Relaxed structures: FrRbSb3

One point defect at a time was put into FrRbSb3: Rb vacancy; Sb vacancy (site 1 of 2); Fr vacancy. The perfect cell has 30 atoms. Its lattice was held, and the atoms relaxed.

FrRbSb3 (Fmmm), relaxed in r2SCAN (our DFT code):
{"group": "Fmmm", "cell": {"a": 9.607, "b": 11.238, "c": 17.85}, "sites": [["Fr", "8f", 0.25, 0.25, 0.25], ["Rb", "8h", 0, 0.244, 0], ["Sb", "8i", 0, 0, 0.1533], ["Sb", "16n", 0.2464, 0, 0.4222]]}

FrRbSb3 (Fmmm), relaxed in PBEsol (our DFT code):
{"group": "Fmmm", "cell": {"a": 9.03, "b": 11.283, "c": 17.325}, "sites": [["Fr", "8f", 0.25, 0.25, 0.25], ["Rb", "8h", 0, 0.2336, 0], ["Sb", "8i", 0, 0, 0.1553], ["Sb", "16n", 0.2255, 0, 0.4199]]}

FrRbSb3 (Fmmm), relaxed in mBEEF (VASP):
{"group": "Fmmm", "cell": {"a": 9.832, "b": 11.281, "c": 17.967}, "sites": [["Fr", "8f", 0.25, 0.25, 0.25], ["Rb", "8h", 0, 0.2483, 0], ["Sb", "8i", 0, 0, 0.1523], ["Sb", "16n", 0.2458, 0, 0.0769]]}

A neutral Rb vacancy in FrRbSb3 (Fmmm), 30-atom cell, relaxed in r2SCAN (our DFT code):
{"group": "Fmm2", "cell": {"a": 17.85, "b": 28.822, "c": 11.238}, "sites": [["Fr", "8b", 0.25, 0.25, 0.4126], ["Fr", "16e", 0.2442, 0.0815, 0.4181], ["Rb", "4a", 0, 0, 0.9139], ["Rb", "8c", 0, 0.1645, 0.4103], ["Rb", "8c", 0, 0.1676, 0.9192], ["Sb", "8d", 0.1531, 0, 0.6757], ["Sb", "16e", 0.0769, 0.0828, 0.1637], ["Sb", "16e", 0.077, 0.0842, 0.6713], ["Sb", "16e", 0.0776, 0.2483, 0.6645], ["Sb", "16e", 0.1534, 0.167, 0.1619]]}

A neutral Rb vacancy in FrRbSb3 (Fmmm), 30-atom cell, relaxed in PBEsol (our DFT code):
{"group": "Fmm2", "cell": {"a": 17.325, "b": 27.089, "c": 11.283}, "sites": [["Fr", "8b", 0.25, 0.25, 0.4135], ["Fr", "16e", 0.2444, 0.0816, 0.4181], ["Rb", "4a", 0, 0, 0.9022], ["Rb", "8c", 0, 0.1635, 0.4011], ["Rb", "8c", 0, 0.1679, 0.9303], ["Sb", "8d", 0.1557, 0, 0.6741], ["Sb", "16e", 0.0793, 0.0762, 0.164], ["Sb", "16e", 0.0796, 0.0905, 0.6715], ["Sb", "16e", 0.0801, 0.2423, 0.6653], ["Sb", "16e", 0.1562, 0.1666, 0.1628]]}

A neutral Rb vacancy in FrRbSb3 (Fmmm), 30-atom cell, relaxed in mBEEF (VASP):
{"group": "Fmm2", "cell": {"a": 17.967, "b": 29.495, "c": 11.281}, "sites": [["Fr", "8b", 0.25, 0.25, 0.4113], ["Fr", "16e", 0.2433, 0.0813, 0.4184], ["Rb", "4a", 0, 0, 0.9205], ["Rb", "8c", 0, 0.165, 0.4143], ["Rb", "8c", 0, 0.1675, 0.9137], ["Sb", "8d", 0.1523, 0, 0.6772], ["Sb", "16e", 0.076, 0.0815, 0.6714], ["Sb", "16e", 0.076, 0.0858, 0.1642], ["Sb", "16e", 0.0768, 0.2493, 0.1634], ["Sb", "16e", 0.1525, 0.1672, 0.1611]]}

A neutral Sb vacancy (site 1 of 2) in FrRbSb3 (Fmmm), 30-atom cell, relaxed in r2SCAN (our DFT code):
{"group": "Fmm2", "cell": {"a": 11.238, "b": 28.822, "c": 17.85}, "sites": [["Fr", "8b", 0.25, 0.25, 0.4165], ["Fr", "16e", 0.2446, 0.0839, 0.9123], ["Rb", "8d", 0.2312, 0, 0.673], ["Rb", "16e", 0.2468, 0.1669, 0.1675], ["Sb", "4a", 0, 0, 0.5143], ["Sb", "8c", 0, 0.0792, 0.2437], ["Sb", "8c", 0, 0.0807, 0.0884], ["Sb", "8c", 0, 0.0861, 0.5884], ["Sb", "8c", 0, 0.0904, 0.741], ["Sb", "8c", 0, 0.164, 0.3196], ["Sb", "8c", 0, 0.1662, 0.0146], ["Sb", "8c", 0, 0.2494, 0.5906], ["Sb", "8c", 0, 0.2497, 0.246]]}

A neutral Sb vacancy (site 1 of 2) in FrRbSb3 (Fmmm), 30-atom cell, relaxed in PBEsol (our DFT code):
{"group": "Fmm2", "cell": {"a": 11.283, "b": 27.089, "c": 17.325}, "sites": [["Fr", "8b", 0.25, 0.25, 0.4168], ["Fr", "16e", 0.2448, 0.0854, 0.9127], ["Rb", "8d", 0.222, 0, 0.6734], ["Rb", "16e", 0.2301, 0.1683, 0.1675], ["Sb", "4a", 0, 0, 0.5126], ["Sb", "8c", 0, 0.0739, 0.2478], ["Sb", "8c", 0, 0.0762, 0.0877], ["Sb", "8c", 0, 0.0935, 0.5836], ["Sb", "8c", 0, 0.1023, 0.7412], ["Sb", "8c", 0, 0.1663, 0.3208], ["Sb", "8c", 0, 0.1686, 0.0143], ["Sb", "8c", 0, 0.2383, 0.7486], ["Sb", "8c", 0, 0.2392, 0.588]]}

A neutral Sb vacancy (site 1 of 2) in FrRbSb3 (Fmmm), 30-atom cell, relaxed in mBEEF (VASP):
{"group": "Fmm2", "cell": {"a": 11.281, "b": 29.495, "c": 17.967}, "sites": [["Fr", "8b", 0.25, 0.25, 0.4164], ["Fr", "16e", 0.245, 0.0838, 0.9123], ["Rb", "8d", 0.2339, 0, 0.6738], ["Rb", "16e", 0.2482, 0.1669, 0.6673], ["Sb", "4a", 0, 0, 0.5169], ["Sb", "8c", 0, 0.0814, 0.2423], ["Sb", "8c", 0, 0.0828, 0.0887], ["Sb", "8c", 0, 0.0836, 0.5899], ["Sb", "8c", 0, 0.0891, 0.7404], ["Sb", "8c", 0, 0.1635, 0.3184], ["Sb", "8c", 0, 0.1655, 0.0151], ["Sb", "8c", 0, 0.2462, 0.2448], ["Sb", "8c", 0, 0.2471, 0.0913]]}

A neutral Fr vacancy in FrRbSb3 (Fmmm), 30-atom cell, relaxed in r2SCAN (our DFT code):
{"group": "F222", "cell": {"a": 11.238, "b": 17.85, "c": 28.822}, "sites": [["Fr", "4d", 0.25, 0.25, 0.75], ["Fr", "8h", 0.25, 0.25, 0.0927], ["Fr", "8h", 0.25, 0.25, 0.5828], ["Rb", "8e", 0.2465, 0, 0.5], ["Rb", "16k", 0.2443, 0.0045, 0.1675], ["Sb", "8f", 0, 0.154, 0.5], ["Sb", "16k", 0.0006, 0.0772, 0.2513], ["Sb", "16k", 0.0007, 0.0772, 0.5841], ["Sb", "16k", 0.0033, 0.0773, 0.9173], ["Sb", "16k", 0.0056, 0.1531, 0.8327]]}

A neutral Fr vacancy in FrRbSb3 (Fmmm), 30-atom cell, relaxed in PBEsol (our DFT code):
{"group": "F222", "cell": {"a": 11.283, "b": 17.325, "c": 27.089}, "sites": [["Fr", "4d", 0.25, 0.25, 0.75], ["Fr", "8h", 0.25, 0.25, 0.094], ["Fr", "8h", 0.25, 0.25, 0.5824], ["Rb", "8e", 0.2367, 0, 0.5], ["Rb", "16k", 0.2344, 0.0044, 0.1676], ["Sb", "8f", 0, 0.1571, 0.5], ["Sb", "16k", 0.0006, 0.0797, 0.2579], ["Sb", "16k", 0.0011, 0.0798, 0.5903], ["Sb", "16k", 0.0029, 0.0799, 0.9231], ["Sb", "16k", 0.0053, 0.1561, 0.8321]]}

A neutral Fr vacancy in FrRbSb3 (Fmmm), 30-atom cell, relaxed in mBEEF (VASP):
{"group": "F222", "cell": {"a": 11.281, "b": 17.967, "c": 29.495}, "sites": [["Fr", "4d", 0.25, 0.25, 0.75], ["Fr", "8h", 0.25, 0.25, 0.0934], ["Fr", "8h", 0.25, 0.25, 0.5825], ["Rb", "8e", 0.2486, 0, 0], ["Rb", "16k", 0.2494, 0.0049, 0.1675], ["Sb", "8f", 0, 0.153, 0.5], ["Sb", "16k", 0.0003, 0.0765, 0.5815], ["Sb", "16k", 0.0016, 0.0762, 0.2484], ["Sb", "16k", 0.0027, 0.0764, 0.915], ["Sb", "16k", 0.0071, 0.1522, 0.833]]}
